Relaxed structures from a DFT study of S substituting for Al at the coincidence interface of Al3Sc(111) with Si-terminated 3C-SiC(111)

They can include metastable forms and reference structures, such as a clean host or a free molecule. Learned potentials proposed many of the starting structures, and made any amorphous part.

A periodic cell (Al71C52SSc24Si52), relaxed in r2SCAN with the first 42 atoms held:
200
Lattice="11.5584 0 0 -5.7792 10.0099 0 -5.7792 3.3366 24.418" pbc="T T T"
Si -1.353 5.386 20.948
Si -3.546 7.731 20.938
Si -0.467 8.432 20.938
Si -5.741 10.021 20.948
Si -2.613 10.748 20.938
Si 0.468 11.504 20.948
Si 0.934 3.042 20.951
Si 4.047 3.822 20.981
Si -4.425 4.646 20.951
Si 1.764 6.127 20.981
Si -6.657 6.952 20.981
Si 2.645 9.213 20.951
Si -7.988 12.307 20.989
C -3.136 5.917 21.523
C -0.034 6.62 21.521
C -5.331 8.262 21.521
C -2.209 8.97 21.458
C 0.899 9.693 21.523
C -4.389 11.3 21.523
C -1.26 12.028 21.521
C -0.912 3.6 21.637
C 2.263 4.311 21.634
C -6.189 5.163 21.634
C 3.079 7.427 21.634
C -7.508 10.533 21.637
C -9.764 12.778 21.637
Sc -5.177 3.928 23.545
Al -2.055 3.921 23.535
Sc 0.688 4.052 23.545
Al -0.542 6.639 23.52
Al -5.061 8.692 23.52
Sc -7.916 8.92 23.545
Al -6.658 11.362 23.535
Al -9.471 11.628 23.535
Al -1.023 11.58 23.52
Al 3.391 4.073 23.639
Al -6.547 6.259 23.639
Al -3.393 6.317 23.55
Al 2.309 6.569 23.639
Al 0.681 9.271 23.55
Al -3.914 11.323 23.55
Sc -2.209 8.97 23.655
Al -0.743 1.405 1.518
Al 2.15 1.403 1.456
Al 5.036 1.476 1.45
Al 7.853 1.456 1.518
Sc 0.725 3.876 1.465
Al -2.18 4.001 1.527
Al 3.622 3.961 1.525
Sc 6.509 4.037 1.469
Al -0.763 6.427 1.462
Al 2.1 6.412 1.529
Al -3.619 6.498 1.472
Al 4.988 6.499 1.531
Al -5.128 8.966 1.454
Sc -2.209 8.958 1.497
Al 0.626 8.967 1.466
Sc 3.477 8.959 1.466
Al 0.704 2.258 3.829
Sc 3.583 2.27 3.829
Al 6.45 2.284 3.84
Sc 9.349 2.277 3.807
Sc 0.66 7.276 3.84
Sc 6.467 7.296 3.846
Al 2.107 9.78 3.848
Al -0.769 4.782 3.874
Al 2.131 4.772 3.878
Al 5.024 4.796 3.883
Al 7.923 4.803 3.868
Al -2.21 7.261 3.879
Al 3.554 7.276 3.879
Al -3.652 9.786 3.857
Al -0.766 9.785 3.856
Al 4.999 9.776 3.86
Al 7.87 3.037 6.115
Al -0.727 3.052 6.108
Al 2.137 3.133 6.236
Al 5.009 3.117 6.246
Al 0.661 5.623 6.245
Al 6.463 5.612 6.248
Al -3.649 8.121 6.24
Al -0.785 8.108 6.232
Al 2.121 8.103 6.229
Al 5.028 8.116 6.236
Sc -5.065 10.625 6.232
Al -2.203 10.639 6.227
Sc 0.662 10.594 6.234
Al 3.575 10.597 6.164
Sc 3.569 5.623 6.285
Sc -2.228 5.568 6.368
S -2.226 3.635 8.213
Al 7.862 1.295 8.492
Al -0.702 1.373 8.464
Al 2.154 1.529 8.639
Al 5.018 1.463 8.623
Sc 6.567 3.908 8.573
Sc 0.515 4.013 8.572
Al 3.57 3.968 8.642
Al 0.686 8.905 8.646
Al -5.078 8.982 8.635
Sc -2.218 9.001 8.585
Sc 3.621 8.965 8.579
Al -3.721 6.548 8.705
Al 2.117 6.457 8.652
Al 5.022 6.455 8.661
Al -0.784 6.551 8.675
Sc -2.213 2.425 10.522
Al 6.557 2.191 10.939
Al -6.486 10.011 10.942
Sc 3.677 2.314 11.042
Al 0.637 2.478 10.993
Al 4.975 4.812 10.965
Al -0.962 4.897 10.985
Al 2.128 4.851 10.956
Al 3.583 7.276 10.982
Al -2.338 7.358 10.992
Al -0.696 9.759 10.964
Al 2.267 9.787 11.002
Al -3.619 9.955 10.971
Al -3.785 4.795 11.056
Sc 0.625 7.251 11.085
Sc -5.168 7.47 11.093
Si -2.213 2.317 13.333
Si 0.883 3.042 13.448
Si 4.013 3.881 13.438
Si 1.819 6.146 13.447
Si 4.866 6.91 13.447
Si -3.465 7.661 13.438
Si -0.44 8.561 13.435
Si 2.647 9.267 13.447
Si -5.806 9.973 13.433
Si -2.726 10.739 13.424
Si 0.451 11.603 13.443
Si -4.397 4.631 13.465
Si -1.269 5.379 13.454
C 4.416 2.055 14.002
C 0.038 6.718 14.009
C -5.301 8.171 13.995
C 7.567 2.838 14.088
C -0.863 3.588 14.087
C 2.232 4.355 14.061
C 5.35 5.136 14.069
C -3.046 5.897 14.09
C 3.116 7.448 14.071
C -2.212 8.988 14.068
C 0.883 9.806 14.081
C -7.56 10.514 14.072
C -4.47 11.253 14.074
Si 0.029 6.696 15.942
Si -5.31 8.185 15.935
Si -1.347 12.062 15.937
Si -3.986 2.817 15.959
Si -0.879 3.589 15.958
Si 2.228 4.365 15.961
Si 5.344 5.122 15.964
Si -3.076 5.89 15.97
Si 3.132 7.444 15.966
Si -2.21 8.982 15.96
Si 0.901 9.776 15.966
Si -7.544 10.523 15.95
Si -4.455 11.277 15.96
C -3.993 9.481 16.545
C -0.884 10.273 16.549
C 2.664 2.565 16.553
C 5.777 3.322 16.557
C -2.655 4.095 16.576
C 0.456 4.892 16.556
C 3.568 5.642 16.571
C -4.873 6.398 16.556
C -1.752 7.188 16.551
C 1.358 7.967 16.559
C -7.083 8.716 16.553
C 2.243 11.035 16.574
C -6.217 11.806 16.572
Si -1.766 7.181 18.446
Si -3.987 9.491 18.443
Si -0.875 10.257 18.445
Si 2.681 2.56 18.455
Si 5.786 3.312 18.456
Si -2.657 4.09 18.462
Si 0.446 4.884 18.455
Si 3.569 5.639 18.469
Si -4.879 6.409 18.457
Si 1.349 7.949 18.458
Si -7.081 8.723 18.454
Si 2.247 11.03 18.46
Si -6.216 11.805 18.459
C -3.553 7.69 19.034
C -0.424 8.455 19.035
C -2.651 10.781 19.034
C 0.891 3.091 19.062
C 4.017 3.844 19.079
C -4.444 4.592 19.063
C -1.339 5.375 19.053
C 1.793 6.148 19.079
C -6.659 6.923 19.078
C 2.705 9.232 19.063
C -5.761 10.022 19.052
C 0.474 11.528 19.052
C -7.988 12.311 19.09

A periodic cell (Al71C52SSc24Si52), relaxed in r2SCAN with the first 42 atoms held:
200
Lattice="11.5584 0 0 -5.7792 10.0099 0 -5.7792 3.3366 24.418" pbc="T T T"
Si -1.353 5.386 20.948
Si -3.546 7.731 20.938
Si -0.467 8.432 20.938
Si -5.741 10.021 20.948
Si -2.613 10.748 20.938
Si 0.468 11.504 20.948
Si 0.934 3.042 20.951
Si 4.047 3.822 20.981
Si -4.425 4.646 20.951
Si 1.764 6.127 20.981
Si -6.657 6.952 20.981
Si 2.645 9.213 20.951
Si -7.988 12.307 20.989
C -3.136 5.917 21.523
C -0.034 6.62 21.521
C -5.331 8.262 21.521
C -2.209 8.97 21.458
C 0.899 9.693 21.523
C -4.389 11.3 21.523
C -1.26 12.028 21.521
C -0.912 3.6 21.637
C 2.263 4.311 21.634
C -6.189 5.163 21.634
C 3.079 7.427 21.634
C -7.508 10.533 21.637
C -9.764 12.778 21.637
Sc -5.177 3.928 23.545
Al -2.055 3.921 23.535
Sc 0.688 4.052 23.545
Al -0.542 6.639 23.52
Al -5.061 8.692 23.52
Sc -7.916 8.92 23.545
Al -6.658 11.362 23.535
Al -9.471 11.628 23.535
Al -1.023 11.58 23.52
Al 3.391 4.073 23.639
Al -6.547 6.259 23.639
Al -3.393 6.317 23.55
Al 2.309 6.569 23.639
Al 0.681 9.271 23.55
Al -3.914 11.323 23.55
Sc -2.209 8.97 23.655
Al -0.744 6.421 1.444
Al -3.609 6.49 1.447
Al -5.123 8.966 1.444
Al -0.732 1.4 1.524
Al 2.154 1.398 1.463
Al 7.864 1.449 1.526
Al 5.05 1.465 1.459
Sc 0.737 3.865 1.465
Al 3.631 3.943 1.52
Al -2.168 3.984 1.522
Sc 6.518 4.024 1.466
Al 2.105 6.407 1.516
Al 4.995 6.494 1.509
Sc -2.2 8.956 1.494
Al 0.636 8.965 1.46
Sc 3.484 8.957 1.461
Sc 3.596 2.249 3.838
Sc 9.376 2.256 3.825
Al 7.93 4.772 3.843
Al -2.179 7.255 3.824
Sc 0.681 7.268 3.825
Al 3.559 7.258 3.84
Sc 6.482 7.28 3.795
Al 0.711 2.236 3.864
Al 6.483 2.269 3.867
Al -0.729 4.754 3.854
Al 2.151 4.753 3.862
Al 5.038 4.774 3.861
Al -3.652 9.781 3.859
Al -0.747 9.772 3.865
Al 2.136 9.77 3.86
Al 5.034 9.774 3.858
Al -3.612 8.026 6.119
Al 5.019 8.026 6.12
Al -0.715 3.107 6.188
Al 2.151 3.104 6.227
Al 5.04 3.078 6.23
Al 7.935 3.075 6.186
Sc -2.186 5.604 6.218
Al 0.704 5.62 6.225
Al 6.477 5.574 6.184
Al -0.741 8.098 6.235
Al 2.161 8.094 6.239
Al -2.188 10.6 6.242
Al 3.631 10.586 6.21
Sc 3.587 5.587 6.251
Sc -5.041 10.554 6.332
Sc 0.706 10.576 6.251
S -5.051 8.572 8.256
Al 7.961 1.368 8.541
Al -2.186 3.915 8.504
Al 5.056 1.381 8.639
Al -0.676 1.532 8.562
Al 3.604 3.907 8.627
Sc 6.487 3.865 8.562
Sc 0.695 4.021 8.584
Al -3.622 6.314 8.562
Al 5.024 6.309 8.565
Al -0.754 6.478 8.602
Al 2.16 6.479 8.617
Sc -2.333 8.942 8.568
Al 0.733 8.905 8.642
Sc 3.83 8.953 8.585
Al 2.187 1.543 8.697
Sc -2.148 2.279 10.745
Sc -5.071 7.424 10.779
Al 6.59 2.121 10.939
Al -0.913 4.829 10.939
Al -2.303 7.289 10.944
Al -0.678 9.682 10.937
Al 0.747 2.484 11.028
Al -3.738 4.707 11.006
Al 5.054 4.781 10.974
Al 2.221 4.854 10.992
Sc 0.68 7.212 11.021
Al 3.692 7.265 10.951
Al 2.307 9.717 10.973
Al -3.581 9.934 11.02
Al -6.339 9.975 10.996
Sc 3.744 2.289 11.08
Si -2.229 2.316 13.428
Si 4.001 3.9 13.436
Si -4.396 4.622 13.45
Si -1.288 5.375 13.445
Si 1.814 6.153 13.44
Si 4.887 6.95 13.413
Si -3.505 7.673 13.402
Si -0.443 8.556 13.424
Si -2.755 10.738 13.436
Si 0.446 11.604 13.437
Si 0.877 3.058 13.468
Si 2.647 9.284 13.457
Si -5.839 10.019 13.467
C 4.399 2.061 13.978
C 5.35 5.156 14.044
C 0.025 6.716 14.002
C -5.315 8.203 14.019
C 7.548 2.844 14.11
C -0.87 3.603 14.111
C 2.228 4.37 14.072
C -3.065 5.902 14.067
C 3.117 7.459 14.056
C -2.223 8.985 14.056
C 0.876 9.808 14.073
C -7.583 10.522 14.128
C -4.484 11.274 14.098
Si 0.021 6.699 15.937
Si -5.318 8.2 15.941
Si -1.357 12.069 15.929
Si -4.001 2.825 15.974
Si -0.885 3.601 15.976
Si 2.225 4.375 15.967
Si 5.34 5.136 15.952
Si -3.089 5.897 15.957
Si 3.13 7.451 15.959
Si -2.219 8.983 15.951
Si 0.894 9.78 15.963
Si -7.56 10.527 15.986
Si -4.463 11.288 15.975
C -1.761 7.19 16.545
C -0.892 10.278 16.541
C 2.66 2.574 16.558
C 5.762 3.332 16.553
C -2.666 4.105 16.58
C 0.453 4.9 16.564
C 3.566 5.651 16.569
C -4.879 6.406 16.554
C 1.352 7.971 16.553
C -7.092 8.719 16.568
C -3.996 9.49 16.551
C 2.227 11.041 16.589
C -6.226 11.815 16.587
Si -1.772 7.183 18.442
Si -3.988 9.494 18.445
Si -0.88 10.261 18.441
Si 2.679 2.565 18.458
Si 5.777 3.318 18.455
Si -2.663 4.096 18.464
Si 0.445 4.889 18.459
Si 3.568 5.644 18.468
Si -4.882 6.412 18.455
Si 1.345 7.952 18.455
Si -7.086 8.724 18.461
Si 2.236 11.034 18.468
Si -6.22 11.81 18.468
C -3.556 7.692 19.034
C -0.428 8.457 19.032
C -2.653 10.784 19.035
C 0.89 3.095 19.065
C 4.013 3.849 19.081
C -4.449 4.595 19.063
C -1.343 5.379 19.054
C 1.792 6.152 19.08
C -6.661 6.925 19.081
C 2.7 9.234 19.066
C -5.765 10.024 19.056
C 0.467 11.533 19.054
C -7.994 12.315 19.093

A slab (Al71C52SSc24Si52, net moment 1 μB), relaxed in r2SCAN with the first 42 atoms held:
200
Lattice="11.5584 0 0 -5.7792 10.0099 0 0 0 35.03" pbc="T T F"
Si 0.038 0.011 13.966
Si 3.166 0.738 13.956
Si 6.247 1.494 13.966
Si 9.35 2.297 14.007
Si 0.934 3.042 13.97
Si 4.047 3.822 13.999
Si 7.133 4.646 13.97
Si -1.353 5.386 13.966
Si 1.764 6.127 13.999
Si 4.901 6.952 13.999
Si -3.546 7.731 13.956
Si -0.467 8.432 13.956
Si 2.645 9.213 13.97
C 1.39 1.29 14.541
C 4.519 2.018 14.539
C -3.136 5.917 14.541
C -0.034 6.62 14.539
C 6.227 8.263 14.539
C -2.209 8.97 14.476
C 0.899 9.693 14.541
C 9.83 0.523 14.655
C 7.574 2.768 14.655
C -0.912 3.6 14.655
C 2.263 4.312 14.652
C 5.369 5.163 14.652
C 3.079 7.427 14.652
Al 4.756 1.57 16.538
Al -0.542 6.639 16.538
Al 6.497 8.692 16.538
Al 1.865 1.313 16.568
Al 10.68 1.352 16.554
Al 7.867 1.618 16.554
Al -2.055 3.921 16.554
Sc 6.381 3.928 16.563
Sc 0.688 4.052 16.563
Al -3.393 6.317 16.568
Sc 3.642 8.921 16.563
Al 0.681 9.271 16.568
Al 3.391 4.073 16.657
Al 5.011 6.259 16.657
Al 2.309 6.569 16.657
Sc -2.209 8.97 16.673
Si 3.124 0.758 6.498
Si 6.238 1.525 6.497
Si 9.356 2.296 6.506
Si 0.903 3.071 6.503
Si 4.009 3.841 6.501
Si 7.128 4.599 6.502
Si -1.32 5.377 6.503
Si 1.789 6.153 6.501
Si 4.908 6.91 6.501
Si -3.543 7.683 6.499
Si -0.434 8.456 6.501
Si 2.686 9.226 6.498
Si -5.762 9.995 6.501
C 9.798 0.501 7.078
C 1.346 1.277 7.077
C 4.457 2.045 7.073
C 7.576 2.803 7.077
C -0.875 3.586 7.082
C 2.233 4.359 7.08
C 5.352 5.114 7.08
C -3.101 5.888 7.077
C 0.011 6.665 7.079
C 3.132 7.429 7.077
C 6.238 8.199 7.076
C -2.212 8.973 7.072
C 0.904 9.736 7.073
Si 9.798 0.502 8.98
Si 1.347 1.278 8.979
Si 4.459 2.041 8.976
Si 7.572 2.804 8.979
Si -0.878 3.586 8.982
Si 2.235 4.358 8.983
Si 5.348 5.115 8.982
Si -3.103 5.889 8.979
Si 0.012 6.664 8.98
Si 3.133 7.429 8.98
Si 6.239 8.201 8.978
Si -2.21 8.972 8.973
Si 0.907 9.736 8.976
C 4.908 0.243 9.569
C 8.023 1.008 9.582
C -0.432 1.793 9.583
C 2.68 2.564 9.582
C 5.793 3.318 9.584
C 8.898 4.089 9.583
C 0.456 4.87 9.586
C 3.573 5.633 9.59
C 6.675 6.399 9.584
C -1.769 7.172 9.572
C 1.357 7.94 9.583
C 4.465 8.714 9.584
C -3.988 9.489 9.571
Si 4.91 0.235 11.464
Si 8.024 1.012 11.477
Si -0.434 1.792 11.477
Si 2.688 2.557 11.479
Si 5.795 3.309 11.48
Si 8.9 4.087 11.478
Si 0.447 4.87 11.481
Si 3.571 5.634 11.489
Si 6.677 6.408 11.48
Si -1.775 7.173 11.465
Si 1.348 7.937 11.479
Si 4.471 8.721 11.48
Si -3.982 9.493 11.465
C 0.017 0.01 12.07
C 3.135 0.768 12.054
C 6.256 1.513 12.07
C 9.35 2.297 12.102
C 0.894 3.084 12.084
C 4.023 3.842 12.098
C 7.117 4.591 12.084
C -1.341 5.369 12.07
C 1.794 6.138 12.099
C 4.897 6.921 12.099
C -3.556 7.69 12.055
C -0.425 8.444 12.054
C 2.701 9.226 12.084
Al 0.627 2.309 18.892
Sc 3.476 2.301 18.897
Al 6.43 2.31 18.888
Sc 9.35 2.297 18.922
Al 7.927 4.747 18.893
Al -0.738 4.821 18.888
Sc 6.508 7.218 18.901
Sc 0.731 7.384 18.895
Al -3.682 9.761 18.95
Al 2.16 9.848 18.892
Al 5.023 9.774 18.884
Al 2.077 4.806 18.959
Al 5.034 4.756 18.96
Al -2.152 7.299 18.95
Al 3.601 7.34 18.958
Al -0.787 9.853 18.951
Sc 0.668 0.626 21.247
Al 3.556 0.629 21.294
Sc 6.463 0.647 21.25
Al 9.353 0.627 21.281
Al -0.755 3.142 21.274
Al 2.104 3.137 21.277
Al 5.003 3.129 21.292
Al 7.899 3.137 21.279
Sc -2.199 5.628 21.252
Al 0.683 5.645 21.282
Sc 3.572 5.634 21.265
Al 6.466 5.619 21.287
Al -3.648 8.126 21.298
Al 5.027 8.13 21.292
Al -0.76 8.151 21.29
Al 2.138 8.153 21.28
Al -0.755 1.462 23.644
Al 7.902 1.478 23.636
Al -2.196 3.964 23.632
Sc 0.695 3.96 23.645
Al -0.755 6.465 23.635
Al 2.134 6.465 23.648
Al 5.023 6.476 23.644
Al -5.101 8.967 23.645
Al 0.671 8.977 23.64
Sc 3.56 8.981 23.641
Al 2.118 1.456 23.656
Al 5.014 1.468 23.65
Al 3.574 3.973 23.655
Sc 6.464 3.972 23.655
Al -3.652 6.472 23.678
Sc -2.211 8.971 23.664
Sc 3.588 2.292 25.982
Sc 9.352 2.321 25.965
Al -0.691 4.764 26.025
Al 7.909 4.804 26.042
Al -2.206 7.303 26.043
Sc 0.666 7.296 25.961
Al 3.53 7.321 25.985
Al 2.127 9.808 26.04
Al 4.984 9.839 25.984
Al 0.701 2.306 26.076
Al 6.465 2.352 26.058
Al 2.133 4.786 26.073
Al 5.043 4.805 26.051
Sc 6.418 7.332 26.09
Al -3.639 9.786 26.054
Al -0.803 9.782 26.061
Sc 6.45 0.643 28.338
Sc -2.068 5.558 28.317
Sc 0.646 0.443 28.359
Sc 3.721 5.767 28.357
Al 3.543 0.574 28.519
Al 9.3 0.652 28.471
Al -0.65 3.071 28.499
Al 2.163 3.119 28.525
Al 7.966 3.094 28.537
Al 5.055 3.194 28.516
Al 6.674 5.505 28.519
Al 0.797 5.576 28.498
Al -3.429 8.027 28.517
Al -0.695 8.113 28.535
Al 2.085 8.178 28.465
S 5.683 7.762 28.732

A slab (Al71C52SSc24Si52, net moment 1 μB), relaxed in r2SCAN with the first 42 atoms held:
200
Lattice="11.5584 0 0 -5.7792 10.0099 0 0 0 35.03" pbc="T T F"
Si 0.038 0.011 13.966
Si 3.166 0.738 13.956
Si 6.247 1.494 13.966
Si 9.35 2.297 14.007
Si 0.934 3.042 13.97
Si 4.047 3.822 13.999
Si 7.133 4.646 13.97
Si -1.353 5.386 13.966
Si 1.764 6.127 13.999
Si 4.901 6.952 13.999
Si -3.546 7.731 13.956
Si -0.467 8.432 13.956
Si 2.645 9.213 13.97
C 1.39 1.29 14.541
C 4.519 2.018 14.539
C -3.136 5.917 14.541
C -0.034 6.62 14.539
C 6.227 8.263 14.539
C -2.209 8.97 14.476
C 0.899 9.693 14.541
C 9.83 0.523 14.655
C 7.574 2.768 14.655
C -0.912 3.6 14.655
C 2.263 4.312 14.652
C 5.369 5.163 14.652
C 3.079 7.427 14.652
Al 4.756 1.57 16.538
Al -0.542 6.639 16.538
Al 6.497 8.692 16.538
Al 1.865 1.313 16.568
Al 10.68 1.352 16.554
Al 7.867 1.618 16.554
Al -2.055 3.921 16.554
Sc 6.381 3.928 16.563
Sc 0.688 4.052 16.563
Al -3.393 6.317 16.568
Sc 3.642 8.921 16.563
Al 0.681 9.271 16.568
Al 3.391 4.073 16.657
Al 5.011 6.259 16.657
Al 2.309 6.569 16.657
Sc -2.209 8.97 16.673
S -2.261 6.69 4.737
Si 3.121 0.74 6.492
Si 6.239 1.522 6.499
Si 9.341 2.304 6.473
Si 0.894 3.095 6.468
Si 4.005 3.833 6.502
Si -1.439 5.524 6.511
Si 1.774 6.154 6.499
Si 4.909 6.887 6.475
Si -3.404 7.56 6.505
Si -0.43 8.458 6.488
Si 2.689 9.228 6.485
Si -5.739 9.987 6.46
Si 7.131 4.604 6.563
C -0.911 3.659 6.983
C 6.306 8.157 6.974
C 9.814 0.502 7.051
C 1.341 1.287 7.053
C 4.452 2.032 7.068
C 7.573 2.797 7.087
C 2.228 4.363 7.073
C 5.342 5.104 7.09
C -0.003 6.672 7.094
C 3.134 7.428 7.064
C -2.205 8.954 7.085
C 0.912 9.739 7.071
C -3.142 5.848 7.275
Si -0.891 3.612 8.943
Si 6.264 8.186 8.937
Si 9.804 0.504 8.954
Si 1.345 1.282 8.958
Si 4.457 2.037 8.973
Si 7.573 2.797 8.988
Si 2.231 4.358 8.976
Si 5.342 5.112 8.991
Si 0.011 6.667 8.99
Si 3.135 7.428 8.968
Si -2.206 8.969 8.981
Si 0.91 9.734 8.972
Si -3.122 5.87 9.096
C -0.436 1.81 9.548
C 4.482 8.712 9.549
C 4.91 0.24 9.569
C 8.03 1.003 9.579
C 2.678 2.563 9.575
C 5.791 3.313 9.586
C 8.9 4.07 9.616
C 0.451 4.871 9.578
C 3.567 5.633 9.589
C 6.657 6.4 9.616
C -1.768 7.173 9.604
C 1.36 7.939 9.581
C -3.989 9.49 9.556
Si 4.912 0.235 11.464
Si 8.028 1.007 11.475
Si -0.435 1.799 11.461
Si 2.686 2.556 11.474
Si 5.794 3.307 11.481
Si 8.905 4.073 11.496
Si 0.443 4.867 11.478
Si 3.567 5.633 11.489
Si 6.663 6.413 11.498
Si -1.77 7.179 11.483
Si 1.351 7.936 11.478
Si 4.479 8.721 11.463
Si -3.985 9.494 11.456
C 3.134 0.767 12.05
C 0.017 0.014 12.059
C 6.259 1.511 12.069
C 9.353 2.289 12.107
C 0.893 3.083 12.079
C 4.021 3.841 12.097
C 7.116 4.589 12.087
C -1.341 5.366 12.076
C 1.791 6.137 12.097
C 4.889 6.924 12.103
C -3.559 7.692 12.058
C -0.42 8.447 12.06
C 2.707 9.223 12.077
Al 0.628 2.307 18.893
Sc 3.477 2.301 18.897
Al 6.431 2.31 18.887
Sc 9.351 2.297 18.922
Al 7.925 4.747 18.893
Al -0.738 4.821 18.887
Sc 6.507 7.218 18.898
Sc 0.731 7.384 18.894
Al 2.162 9.848 18.892
Al 5.022 9.773 18.886
Al -0.786 9.853 18.949
Al 2.079 4.806 18.961
Al 5.034 4.756 18.961
Al -2.153 7.3 18.95
Al 3.601 7.34 18.96
Al -3.682 9.761 18.95
Sc 6.465 0.646 21.246
Sc 0.667 0.622 21.252
Al 3.557 0.628 21.292
Al 9.355 0.623 21.281
Al -0.756 3.138 21.276
Al 2.104 3.137 21.28
Al 5.005 3.129 21.289
Al 7.897 3.135 21.275
Sc -2.199 5.628 21.25
Al 0.685 5.648 21.285
Sc 3.574 5.636 21.27
Al 6.466 5.618 21.284
Al -3.647 8.126 21.295
Al 5.028 8.129 21.296
Al -0.759 8.152 21.286
Al 2.142 8.154 21.281
Al -0.754 1.455 23.645
Al 2.12 1.46 23.646
Al 5.012 1.468 23.646
Al 7.902 1.472 23.631
Al -2.202 3.961 23.624
Al 3.57 3.966 23.644
Al -0.756 6.472 23.627
Al 2.138 6.467 23.648
Al 0.676 8.978 23.633
Sc 0.684 3.965 23.654
Sc 6.461 3.97 23.653
Al -3.649 6.469 23.662
Al 5.023 6.474 23.659
Al -5.099 8.965 23.66
Sc -2.211 8.973 23.661
Sc 3.567 8.976 23.653
Sc 9.351 2.301 25.946
Sc 0.681 7.305 25.944
Sc 3.567 2.302 25.974
Al 6.459 2.343 26.048
Al -0.731 4.785 26.029
Al 7.903 4.777 26.035
Al -2.186 7.319 26.037
Al 2.12 9.811 26.029
Al 0.682 2.322 26.063
Al 2.107 4.791 26.061
Al 5.03 4.803 26.051
Al 3.564 7.34 26.057
Sc 6.462 7.304 26.058
Al -3.648 9.796 26.054
Al -0.801 9.788 26.051
Al 4.984 9.798 26.056
Sc 6.451 0.639 28.331
Sc -2.153 5.604 28.332
Sc 0.675 0.589 28.366
Al 6.544 5.454 28.426
Sc 3.607 5.663 28.363
Al -3.451 8.159 28.427
Al 3.575 0.634 28.509
Al 9.304 0.676 28.463
Al -0.699 3.121 28.478
Al 2.123 3.138 28.514
Al 5.015 3.13 28.507
Al 7.919 3.113 28.495
Al 0.726 5.591 28.479
Al -0.737 8.139 28.494
Al 2.063 8.158 28.459
